Relaxed structures: Pm-3m NbRh3(100) on Cm B4C(010)

8 cells of NbRh3(100) on 3 of B4C(010), with [012] along [100]; the film is strained by +1.5% and −4.2% in the plane and +1.4% along its normal. The learned potential PET-MAD placed the film on the substrate, for up to three pairs of terminations. DFT then relaxed up to 6 Å on each side of the interface, with the rest of the substrate held and the rest of the film rigid, and the same atoms of each slab alone.

The interface (B216C54Nb24Rh72), relaxed in r2SCAN+rVV10:
366
Lattice="-4.2107 7.6664 0 -10.9132 -7.6664 0 0 0 40.96" pbc="T T F"
B -12.95 -2.794 6.632
B -7.909 -2.794 6.632
B -11.545 -1.964 6.624
B -6.504 -1.964 6.624
B -7.078 4.873 6.632
B -5.673 5.702 6.624
B -11.546 -3.498 7.158
B -6.505 -3.498 7.158
B -12.943 -1.258 7.168
B -7.902 -1.258 7.168
B -2.861 -1.258 7.168
B -5.674 4.168 7.158
B -11.825 1.477 7.686
B -6.783 1.477 7.686
B -1.742 1.477 7.686
B -8.017 -3.903 7.934
B -10.451 -2.394 7.945
B -5.41 -2.394 7.945
B -11.396 -0.844 7.92
B -6.355 -0.844 7.92
B -1.313 -0.844 7.92
B -7.187 3.763 7.934
B -2.145 3.763 7.934
B -4.579 5.272 7.945
C -8.639 -5.278 8.038
C -8.855 -2.364 7.964
C -3.813 -2.364 7.964
C -10.816 0.559 8.046
C -5.774 0.559 8.046
C -0.733 0.559 8.046
C -7.809 2.388 8.038
C -2.768 2.388 8.038
C -2.983 5.303 7.964
B -11.49 -3.657 8.881
B -6.448 -3.657 8.881
B -12.983 -1.081 8.877
B -7.942 -1.081 8.877
B -2.901 -1.081 8.877
B -5.618 4.009 8.881
B -10.872 -6.647 9.294
B -9.38 -5.758 9.302
B -10.041 1.019 9.294
B -5 1.019 9.294
B -8.55 1.908 9.302
B -3.508 1.908 9.302
B -12.995 -2.82 9.384
B -7.953 -2.82 9.384
B -11.478 -1.906 9.367
B -6.437 -1.906 9.367
B -7.123 4.847 9.384
B -5.606 5.761 9.367
B -13.601 0.198 9.845
B -8.56 0.198 9.845
B -3.519 0.198 9.845
B -10.876 -4.943 9.852
B -10.046 2.723 9.852
B -5.004 2.723 9.852
B -9.342 -4.74 10.737
C -8.658 -3.285 10.744
C -10.812 -1.406 10.737
C -5.771 -1.406 10.737
B -10.086 0.007 10.741
B -5.045 0.007 10.741
B -0.004 0.007 10.741
B -12.582 1.413 10.744
B -7.541 1.413 10.744
B -2.5 1.413 10.744
C -10.943 1.499 10.75
C -5.901 1.499 10.75
C -0.86 1.499 10.75
B -8.512 2.926 10.737
B -3.47 2.926 10.737
C -7.828 4.381 10.744
C -2.786 4.381 10.744
C -4.94 6.26 10.737
B -9.738 -2.349 10.788
B -4.697 -2.349 10.788
B -3.867 5.317 10.788
B -10.883 -4.933 11.641
B -13.594 0.189 11.65
B -8.553 0.189 11.65
B -3.511 0.189 11.65
B -10.053 2.734 11.641
B -5.011 2.734 11.641
B -12.98 -2.817 12.101
B -7.939 -2.817 12.101
B -11.483 -1.911 12.114
B -6.441 -1.911 12.114
B -7.108 4.849 12.101
B -5.611 5.756 12.114
B -10.874 -6.65 12.178
B -9.377 -5.744 12.164
B -10.044 1.016 12.178
B -5.003 1.016 12.178
B -8.547 1.923 12.164
B -3.506 1.923 12.164
B -11.489 -3.645 12.628
B -6.447 -3.645 12.628
B -12.989 -1.1 12.637
B -7.947 -1.1 12.637
B -2.906 -1.1 12.637
B -5.617 4.022 12.628
C -8.718 -5.231 13.537
B -7.978 -3.835 13.537
B -10.486 -2.415 13.537
B -5.445 -2.415 13.537
C -8.833 -2.328 13.537
C -3.792 -2.328 13.537
B -11.45 -0.895 13.537
B -6.409 -0.895 13.537
B -1.368 -0.895 13.537
C -10.776 0.557 13.537
C -5.735 0.557 13.537
C -0.693 0.557 13.537
B -11.865 1.486 13.537
B -6.824 1.486 13.537
B -1.782 1.486 13.537
C -7.887 2.435 13.537
C -2.846 2.435 13.537
B -7.147 3.832 13.537
B -2.106 3.832 13.537
B -4.614 5.252 13.537
C -2.962 5.339 13.537
B -11.489 -3.645 14.446
B -6.447 -3.645 14.446
B -12.989 -1.1 14.437
B -7.947 -1.1 14.437
B -2.906 -1.1 14.437
B -5.617 4.022 14.446
B -10.874 -6.65 14.896
B -9.377 -5.744 14.91
B -10.044 1.016 14.896
B -5.003 1.016 14.896
B -8.547 1.923 14.91
B -3.506 1.923 14.91
B -12.98 -2.817 14.973
B -7.939 -2.817 14.973
B -11.483 -1.911 14.96
B -6.441 -1.911 14.96
B -7.108 4.849 14.973
B -5.611 5.756 14.96
B -10.883 -4.933 15.433
B -13.594 0.189 15.424
B -8.553 0.189 15.424
B -3.511 0.189 15.424
B -10.053 2.734 15.433
B -5.011 2.734 15.433
B -9.345 -4.728 16.333
C -8.671 -3.277 16.333
B -9.759 -2.347 16.333
B -4.718 -2.347 16.333
C -10.823 -1.398 16.333
C -5.782 -1.398 16.333
B -10.083 -0.002 16.333
B -5.042 -0.002 16.333
B -12.591 1.418 16.333
B -7.55 1.418 16.333
B -2.509 1.418 16.333
C -10.939 1.506 16.333
C -5.897 1.506 16.333
C -0.856 1.506 16.333
B -8.514 2.938 16.333
B -3.473 2.938 16.333
C -7.84 4.39 16.333
C -2.799 4.39 16.333
B -3.888 5.319 16.333
C -4.951 6.268 16.333
B -4.211 7.665 16.333
B -10.883 -4.933 17.233
B -13.594 0.189 17.241
B -8.553 0.189 17.241
B -3.511 0.189 17.241
B -10.053 2.734 17.233
B -5.011 2.734 17.233
B -12.98 -2.817 17.692
B -7.939 -2.817 17.692
B -11.483 -1.911 17.706
B -6.441 -1.911 17.706
B -7.108 4.849 17.692
B -5.611 5.756 17.706
B -10.874 -6.65 17.769
B -9.377 -5.744 17.755
B -10.044 1.016 17.769
B -5.003 1.016 17.769
B -8.547 1.923 17.755
B -3.506 1.923 17.755
B -11.489 -3.645 18.22
B -6.447 -3.645 18.22
B -12.989 -1.1 18.228
B -7.947 -1.1 18.228
B -2.906 -1.1 18.228
B -5.617 4.022 18.22
C -8.708 -5.242 19.122
B -13.013 -3.828 19.126
B -7.977 -3.829 19.143
B -10.475 -2.416 19.146
C -8.834 -2.335 19.143
C -3.801 -2.317 19.146
B -11.449 -0.907 19.146
B -6.413 -0.905 19.132
B -1.369 -0.904 19.146
C -10.778 0.544 19.102
C -5.764 0.559 19.086
C -0.694 0.555 19.122
B -11.86 1.477 19.089
B -6.845 1.5 19.083
B -1.788 1.482 19.113
C -2.842 2.446 19.108
C -7.895 2.465 19.109
B -7.164 3.864 19.143
C -2.958 5.336 19.143
B -5.444 -2.409 19.151
B -4.615 5.253 19.155
B -11.48 -3.644 20.011
B -6.452 -3.633 20.038
B -12.974 -1.127 20.043
B -7.937 -1.121 20.012
B -2.904 -1.101 20.03
B -5.651 4.048 20.039
B -10.053 1.003 20.439
B -5.025 1.044 20.408
B -10.884 -6.68 20.481
B -9.353 -5.783 20.485
B -8.553 1.948 20.453
B -3.532 1.967 20.454
B -12.984 -2.826 20.59
B -7.935 -2.826 20.622
B -11.456 -1.954 20.61
B -6.446 -1.917 20.6
B -7.152 4.869 20.64
B -5.601 5.736 20.613
B -8.533 0.196 20.918
B -3.545 0.218 20.94
B -10.852 -4.909 20.967
B -13.609 0.12 21.031
B -10.06 2.751 21.011
B -5.048 2.779 20.974
B -10.025 -0.111 21.843
B -5.098 -0.017 21.833
C -10.927 1.405 21.823
B -7.534 1.436 21.794
C -5.917 1.509 21.763
B -2.532 1.473 21.841
C -0.872 1.507 21.829
B -9.262 -4.747 21.895
C -10.633 -1.541 21.921
C -5.77 -1.396 21.922
B -12.556 1.332 21.89
B -8.503 2.976 21.93
B -3.509 3.02 21.894
C -2.767 4.419 21.933
B -4.279 7.574 21.944
C -8.556 -3.33 21.994
C -7.915 4.434 22.006
C -4.966 6.165 22.006
B -4.768 -2.276 22.536
B -9.635 -2.41 22.607
B -3.745 5.426 22.624
B -10.865 -4.969 22.683
B -8.489 0.222 22.652
B -3.495 0.226 22.688
B -10.083 2.612 22.752
B -5.071 2.689 22.762
B -13.668 0.14 22.867
B -10.91 -6.579 23.23
B -10.025 0.919 23.195
B -5.138 1.076 23.166
B -9.348 -5.819 23.267
B -8.431 1.871 23.298
B -3.522 1.908 23.263
Rh -2.556 -1.556 23.361
Nb -12.468 -3.29 23.696
Nb -7.971 -3.546 24.079
Rh -6.233 -1.897 24.225
Nb -8.246 4.11 24.449
Rh -10.276 -2.041 24.58
Rh -13.951 -1.506 24.61
Rh -6.429 2.059 24.651
Rh -10.569 -5.083 24.76
Nb -1.13 -0.197 24.76
Nb -11.977 0.176 24.786
Rh -10.22 2.196 24.806
Nb -4.661 4.01 24.828
Nb -8.27 0.019 24.863
Nb -4.253 0.113 24.961
Rh -2.447 2.283 24.983
Rh -8.001 -5.489 26.498
Rh -8.102 -1.85 26.489
Rh -4.316 -1.793 26.532
Rh -6.578 4.042 26.538
Rh -6.119 -3.61 26.624
Rh -12.016 -1.657 26.642
Rh -6.337 0.145 26.596
Rh -10.153 0.178 26.613
Rh -13.964 0.28 26.647
Rh -8.304 2.087 26.644
Rh -4.571 2.121 26.618
Rh -2.838 4.129 26.737
Rh -4.807 5.97 26.682
Rh -10.001 -3.593 26.779
Rh -2.567 0.199 26.825
Rh -11.725 -5.538 26.956
Rh -9.763 -5.531 28.64
Nb -8.033 -3.625 28.593
Rh -13.838 -1.676 28.634
Rh -10.031 -1.667 28.599
Rh -6.255 -1.718 28.568
Nb -12.066 0.225 28.56
Nb -8.242 0.204 28.586
Rh -10.271 2.124 28.553
Rh -6.461 2.123 28.589
Nb -8.494 4.004 28.627
Nb -4.685 4.033 28.636
Rh -6.711 5.908 28.593
Nb -11.8 -3.602 28.672
Nb -4.508 0.199 28.674
Nb -0.665 0.209 28.694
Rh -2.743 2.159 28.66
Rh -11.719 -5.537 30.564
Rh -7.938 -5.537 30.564
Rh -9.937 -3.619 30.557
Rh -6.156 -3.619 30.557
Rh -11.934 -1.704 30.564
Rh -8.153 -1.704 30.564
Rh -4.372 -1.704 30.564
Rh -13.933 0.214 30.557
Rh -10.152 0.214 30.557
Rh -6.371 0.214 30.557
Rh -2.59 0.214 30.557
Rh -8.367 2.13 30.564
Rh -4.587 2.13 30.564
Rh -6.586 4.047 30.557
Rh -2.805 4.047 30.557
Rh -4.801 5.963 30.564
Rh -9.828 -5.536 32.518
Rh -13.824 -1.703 32.518
Rh -10.043 -1.703 32.518
Rh -6.262 -1.703 32.518
Rh -2.481 -1.703 32.518
Rh -10.258 2.13 32.518
Rh -6.477 2.13 32.518
Rh -2.696 2.13 32.518
Nb -11.827 -3.621 32.56
Nb -8.046 -3.621 32.56
Nb -12.042 0.212 32.56
Nb -8.261 0.212 32.56
Nb -4.48 0.212 32.56
Nb -0.699 0.212 32.56
Nb -8.476 4.045 32.56
Nb -4.695 4.045 32.56
Rh -11.717 -5.536 34.36
Rh -7.936 -5.536 34.36
Rh -9.933 -3.621 34.351
Rh -6.152 -3.621 34.351
Rh -11.932 -1.703 34.36
Rh -8.151 -1.703 34.36
Rh -4.37 -1.703 34.36
Rh -13.929 0.212 34.351
Rh -10.148 0.212 34.351
Rh -6.367 0.212 34.351
Rh -2.586 0.212 34.351
Rh -8.366 2.13 34.36
Rh -4.585 2.13 34.36
Rh -6.582 4.045 34.351
Rh -2.801 4.045 34.351
Rh -4.8 5.964 34.36
